Relaxed structures from a DFT study of these cases:
- interstitial N in Ru2Al3 (I4/mmm)
- a neutral Al vacancy in Ru2Al3 (I4/mmm); the lowest of the inequivalent Al sites
- N trapped at a vacancy of Al in Ru2Al3 (I4/mmm); the lowest of the inequivalent Al sites
- a neutral Ru vacancy in Ru2Al3 (I4/mmm)
- N trapped at a vacancy of Ru in Ru2Al3 (I4/mmm)
- N migration by the interstitial mechanism in Ru2Al3 (I4/mmm)

They can include metastable forms, forms that only their symmetry keeps from distorting, and reference structures, such as a clean host or a free molecule. Many lattices were held, and may come from another functional. Learned potentials proposed many of the starting structures, and made any amorphous part.

A supercell (75 Al, 1 N and 50 Ru atoms), relaxed in r2SCAN:
126
Lattice="7.6993 -7.6993 -7.1388 7.6993 7.6993 7.1388 -7.6993 -7.6993 7.1388" pbc="T T T"
Ru 6.15 -6.157 -5.625
Ru 9.239 -6.15 -5.63
Al 7.688 -7.677 -4.377
Al 3.087 -9.246 -2.764
Al 3.091 -6.182 -2.763
Al 6.146 -6.142 -2.779
Al 9.239 -6.142 -2.787
Al 3.078 -3.08 -2.777
Al 6.151 -3.08 -2.774
Al 9.239 -3.08 -2.778
Ru 4.629 -7.702 -1.515
Ru 7.689 -7.67 -1.529
Ru 4.613 -4.617 -1.515
Ru 7.695 -4.613 -1.52
Ru 10.783 -4.613 -1.52
Al 0.001 -15.394 -0.001
Al 3.086 -9.247 -0.001
Al 6.158 -9.204 -0.001
Al 0.001 -6.164 -0.001
Al 3.079 -6.164 -0.001
Al 6.154 -6.147 -0.001
Al 9.239 -6.117 -0.001
Al 0.012 -3.08 -0.001
Al 3.068 -3.08 -0.001
Al 6.159 -3.08 -0.001
Al 9.239 -3.08 0
Al 6.154 -0.012 0
Al 9.239 -0.043 -0.001
Al 12.324 -0.012 0
Ru -1.568 -10.779 1.515
Ru 1.54 -10.779 1.511
Ru -1.549 -7.702 1.513
Ru 1.54 -7.709 1.509
Ru 4.629 -7.702 1.513
Ru 7.689 -7.67 1.528
Ru -1.533 -4.617 1.513
Ru 1.54 -4.626 1.527
Ru 4.613 -4.617 1.513
Ru 7.695 -4.613 1.519
Ru 10.783 -4.613 1.519
Ru -1.533 -1.542 1.513
Ru 1.54 -1.533 1.527
Ru 4.613 -1.542 1.513
Ru 7.695 -1.546 1.519
Ru 10.783 -1.546 1.519
Ru 4.629 1.543 1.514
Ru 7.689 1.511 1.528
Ru 10.789 1.511 1.528
Al -0.007 -12.312 2.763
Al -0.007 -9.246 2.763
Al 3.087 -9.246 2.763
Al -0.011 -6.182 2.762
Al 3.091 -6.182 2.762
Al 6.146 -6.142 2.778
Al 9.239 -6.142 2.786
Al 0.002 -3.08 2.776
Al 3.078 -3.08 2.776
Al 6.151 -3.08 2.772
Al 9.239 -3.08 2.777
Al 3.091 0.023 2.762
Al 6.146 -0.017 2.778
Al 9.239 -0.018 2.786
Al 12.332 -0.017 2.778
Al 9.239 3.019 2.811
Al 1.54 -4.68 4.326
Al 1.54 -1.48 4.326
Al -4.608 -7.677 4.376
Al -1.553 -7.717 4.359
Al 1.54 -7.717 4.352
Al 4.633 -7.717 4.359
Al 7.688 -7.677 4.376
Al -4.612 -4.613 4.375
Al -1.521 -4.623 4.364
Al 4.601 -4.623 4.364
Al 7.692 -4.613 4.375
Al -1.521 -1.536 4.364
Al 4.601 -1.536 4.364
Al 7.692 -1.546 4.375
Al 7.688 1.517 4.376
Al 4.633 1.558 4.359
Al 4.628 4.62 4.365
Al 7.701 4.62 4.362
Ru -3.086 -9.242 5.624
Ru -0.004 -9.246 5.618
Ru 3.084 -9.246 5.618
Ru -3.07 -6.157 5.624
Ru -0.01 -6.188 5.61
Ru 3.09 -6.188 5.61
Ru 6.15 -6.157 5.624
Ru 9.239 -6.15 5.628
Ru -3.051 -3.08 5.622
Ru 0.02 -3.08 5.622
Ru 3.06 -3.08 5.622
Ru 6.131 -3.08 5.622
Ru 9.239 -3.08 5.626
Ru 3.09 0.029 5.61
Ru 6.15 -0.003 5.624
Ru 9.239 -0.009 5.628
Ru 6.166 3.082 5.624
Ru 9.239 3.073 5.61
Al -4.62 -7.694 7.138
Al 1.54 -4.931 7.138
Al -1.542 -4.654 7.138
Al 4.622 -4.654 7.138
Al -4.613 -4.612 7.138
Al 7.693 -4.612 7.138
N 1.539 -3.08 7.138
Al 4.621 -1.505 7.138
Al 7.693 -1.547 7.138
Al 1.54 -1.229 7.138
Al 4.625 1.552 7.138
Al 4.62 4.62 7.138
Ru -3.051 -3.08 8.654
Ru 0.02 -3.08 8.654
Ru 3.06 -3.08 8.654
Ru 3.09 0.029 8.666
Al -4.612 -4.613 9.902
Al -1.522 -4.623 9.913
Al 4.601 -4.623 9.913
Al -1.522 -1.536 9.913
Al 4.601 -1.536 9.913
Al 4.633 1.557 9.917
Al 4.628 4.62 9.911
Al 1.54 -1.48 9.95
Ru 1.54 -1.533 12.749
Ru -1.533 -1.542 12.763

A supercell (74 Al, 1 N and 50 Ru atoms), relaxed in r2SCAN:
125
Lattice="7.6993 -7.6993 -7.1388 7.6993 7.6993 7.1388 -7.6993 -7.6993 7.1388" pbc="T T T"
Al 7.698 -7.697 -7.135
Ru 6.142 -6.142 -5.61
Al 7.677 -7.676 -4.358
Al 3.08 -9.23 -2.766
Al 6.151 -9.234 -2.768
Al 3.079 -6.202 -2.807
Al 9.234 -6.15 -2.768
Al 6.127 -6.127 -2.795
Al 6.203 -3.079 -2.807
Al 9.23 -3.079 -2.767
N 3.079 -3.078 -1.699
Ru 4.524 -4.523 -1.57
Ru 4.616 -10.779 -1.511
Ru 4.619 -7.666 -1.515
Ru 7.681 -7.68 -1.523
Ru 7.666 -4.619 -1.515
Ru 10.779 -4.615 -1.511
Al 3.08 -9.229 0.003
Al 0 -6.159 0.004
Al 3.079 -6.184 0.022
Al 6.16 -6.16 0.004
Al -0.025 -3.081 0.022
Al 6.185 -3.08 0.022
Al 9.23 -3.08 0.003
Al 6.161 0.001 0.004
Al 3.08 -3.082 0.27
Ru -1.555 -10.779 1.523
Ru 1.539 -10.779 1.514
Ru -1.557 -7.717 1.528
Ru 1.536 -7.696 1.518
Ru 4.625 -7.696 1.518
Ru -1.536 -4.624 1.518
Ru 1.527 -4.632 1.523
Ru 4.633 -4.633 1.522
Ru 7.697 -4.624 1.518
Ru -1.536 -1.535 1.518
Ru 1.527 -1.527 1.52
Ru 4.633 -1.527 1.521
Ru 7.696 -1.535 1.518
Ru 10.779 -1.538 1.514
Ru 1.536 1.537 1.518
Ru 4.624 1.537 1.518
Ru 7.717 1.557 1.528
Ru 10.779 1.555 1.523
Al 0.006 -12.324 2.761
Al 3.08 -12.317 2.773
Al 0.005 -9.233 2.761
Al 3.08 -9.24 2.773
Al 6.155 -9.233 2.761
Al -0.023 -6.182 2.781
Al 3.08 -6.17 2.783
Al 6.183 -6.182 2.781
Al 9.234 -6.154 2.761
Al -0.01 -3.079 2.783
Al 6.17 -3.08 2.783
Al 9.241 -3.08 2.773
Al 3.08 0.01 2.782
Al 6.183 0.023 2.781
Al 9.233 -0.005 2.761
Al 12.325 -0.005 2.761
Al 3.08 -3.079 2.856
Al -4.619 -7.656 4.331
Al -1.572 -7.732 4.345
Al 7.732 1.572 4.345
Al 7.656 4.619 4.331
Al 1.535 -7.708 4.371
Al 4.626 -7.708 4.371
Al -4.619 -4.629 4.372
Al -1.548 -4.625 4.371
Al 1.519 -4.641 4.359
Al 4.641 -4.641 4.36
Al 7.709 -4.625 4.371
Al 1.519 -1.518 4.36
Al 4.641 -1.518 4.36
Al 7.708 -1.535 4.371
Al 4.625 1.549 4.37
Al 4.629 4.62 4.372
Ru -3.175 -9.334 5.573
Ru -0.033 -9.239 5.625
Ru 3.08 -9.243 5.628
Ru -3.079 -6.193 5.625
Ru -0.018 -6.178 5.616
Ru 3.08 -6.166 5.617
Ru 6.178 -6.177 5.616
Ru -0.007 -3.079 5.617
Ru 3.08 -3.08 5.557
Ru 6.166 -3.08 5.617
Ru 9.244 -3.08 5.628
Ru 3.08 0.007 5.617
Ru 6.178 0.018 5.617
Ru 9.239 0.032 5.625
Ru 6.192 3.08 5.624
Ru 9.332 3.173 5.572
Al 1.536 -7.695 7.14
Al 4.625 -7.695 7.14
Al -4.619 -4.629 7.142
Al -1.535 -4.624 7.14
Al 1.512 -4.648 7.113
Al 4.648 -4.648 7.113
Al 7.695 -4.624 7.14
Al -1.535 -1.535 7.14
Al 1.512 -1.511 7.113
Al 4.648 -1.512 7.113
Al 7.695 -1.536 7.14
Al 1.536 1.536 7.14
Al 4.624 1.536 7.14
Al 4.63 4.62 7.142
Al -4.619 -7.674 7.161
Ru 3.08 -3.08 8.466
Ru -3.078 -3.079 8.653
Ru 0.016 -3.08 8.662
Ru 0.018 -0.017 8.667
Ru 3.08 -0.015 8.662
Ru 3.08 3.078 8.653
Al -1.545 -4.625 9.899
Al 1.614 -4.546 9.91
Al 4.545 -4.545 9.91
Al 1.614 -1.614 9.909
Al 4.546 -1.614 9.909
Al 4.626 1.545 9.899
Al 4.618 4.62 9.912
Al 0.033 -0.033 11.483
Ru 1.637 -1.637 12.708
Ru -1.505 -1.54 12.763
Ru 1.541 1.506 12.763

A supercell (75 Al, 1 N and 49 Ru atoms), relaxed in r2SCAN:
125
Lattice="7.6993 -7.6993 -7.1388 7.6993 7.6993 7.1388 -7.6993 -7.6993 7.1388" pbc="T T T"
Al 7.54 -7.539 -4.503
N 6.159 -6.159 -4.344
Al 3.141 -9.177 -2.806
Al 6.159 -9.185 -2.766
Al 3.133 -6.159 -2.766
Al 9.186 -6.158 -2.766
Al 3.141 -3.14 -2.805
Al 6.159 -3.132 -2.766
Al 9.177 -3.14 -2.805
Al 6.159 -6.159 -2.504
Ru 4.625 -10.76 -1.527
Ru 10.761 -4.624 -1.527
Ru 4.61 -7.708 -1.415
Ru 4.61 -4.609 -1.415
Ru 7.709 -4.609 -1.415
Al 3.092 -12.282 -0.016
Al 3.058 -9.26 0.021
Al 0.036 -9.226 -0.016
Al 0.017 -6.158 -0.004
Al 3.062 -6.158 0.031
Al 0.036 -3.092 -0.016
Al 3.058 -3.057 0.021
Al 6.159 -3.061 0.031
Al 9.261 -3.057 0.022
Al 12.283 -3.092 -0.016
Al 3.092 -0.035 -0.016
Al 6.159 -0.016 -0.004
Al 9.226 -0.035 -0.016
Al 6.159 -6.158 0.107
Ru -1.54 -10.742 1.449
Ru -1.54 -1.575 1.448
Ru 1.576 1.541 1.449
Ru 10.743 1.541 1.449
Ru 1.508 -10.81 1.53
Ru -1.54 -7.689 1.508
Ru 1.534 -7.702 1.526
Ru -1.54 -4.628 1.508
Ru 1.534 -4.614 1.526
Ru 1.508 -1.507 1.53
Ru 4.615 -1.533 1.526
Ru 7.703 -1.533 1.526
Ru 10.811 -1.507 1.53
Ru 4.629 1.541 1.508
Ru 7.69 1.541 1.508
Ru 4.611 -7.707 1.57
Ru 4.611 -4.61 1.57
Ru 7.707 -4.61 1.57
Al -0.16 -12.478 2.636
Al 12.479 0.161 2.635
Al 3.049 -9.269 2.791
Al -0.017 -9.244 2.775
Al -0.009 -6.158 2.773
Al 3.067 -6.159 2.796
Al 6.159 -6.159 2.816
Al -0.016 -3.072 2.775
Al 6.159 -3.066 2.797
Al 3.049 -3.048 2.791
Al 9.27 -3.048 2.791
Al 3.074 0.017 2.775
Al 6.159 0.01 2.772
Al 9.245 0.017 2.775
Al 4.6 -7.718 4.349
Al 4.6 -4.599 4.349
Al 7.719 -4.599 4.349
Al 1.478 -1.477 4.333
Al -4.605 -7.702 4.361
Al -1.54 -7.698 4.373
Al 1.526 -7.703 4.361
Al -4.606 -4.614 4.361
Al -1.54 -4.619 4.373
Al 1.526 -4.614 4.361
Al 4.615 -1.525 4.361
Al 7.703 -1.525 4.361
Al 4.62 1.541 4.373
Al 7.699 1.541 4.373
Al 4.615 4.607 4.361
Al 7.704 4.607 4.361
Ru -3.074 -9.256 5.612
Ru -0.006 -9.256 5.612
Ru 3.054 -9.263 5.596
Ru -3.079 -6.158 5.633
Ru 0 -6.158 5.633
Ru 3.078 -6.158 5.62
Ru 6.159 -6.158 5.63
Ru -0.005 -3.061 5.612
Ru 3.055 -3.054 5.595
Ru 6.159 -3.077 5.62
Ru 9.264 -3.054 5.596
Ru 3.062 0.007 5.612
Ru 6.159 0.002 5.633
Ru 9.257 0.007 5.612
Ru 6.159 3.081 5.633
Ru 9.257 3.075 5.612
Ru 0.01 -0.009 5.724
Al 4.566 -7.752 7.075
Al -1.54 -4.602 7.135
Al 1.527 -4.582 7.123
Al 4.566 -4.565 7.075
Al 7.753 -4.565 7.075
Al 4.583 -1.526 7.123
Al 4.603 1.541 7.135
Al -1.54 -1.557 7.17
Al 1.562 -1.561 7.16
Al 1.558 1.541 7.17
Ru -3.084 -3.084 8.665
Ru 0.004 -3.084 8.665
Ru 3.112 -3.111 8.669
Ru 0.008 -0.007 8.708
Ru 3.085 -0.003 8.665
Ru 3.085 3.085 8.665
Al 4.779 -4.778 9.775
Al -4.626 -4.635 9.914
Al -1.54 -4.627 9.911
Al 1.546 -4.635 9.914
Al -1.54 -1.552 9.935
Al 1.57 -1.569 9.93
Al 4.636 -1.545 9.914
Al 1.553 1.541 9.935
Al 4.628 1.541 9.911
Al 4.636 4.627 9.914
Al 0.02 -0.019 11.488
Ru 1.565 -1.564 12.735
Ru -1.54 -1.54 12.758
Ru 1.541 1.541 12.759
Al 0.053 -0.052 14.214
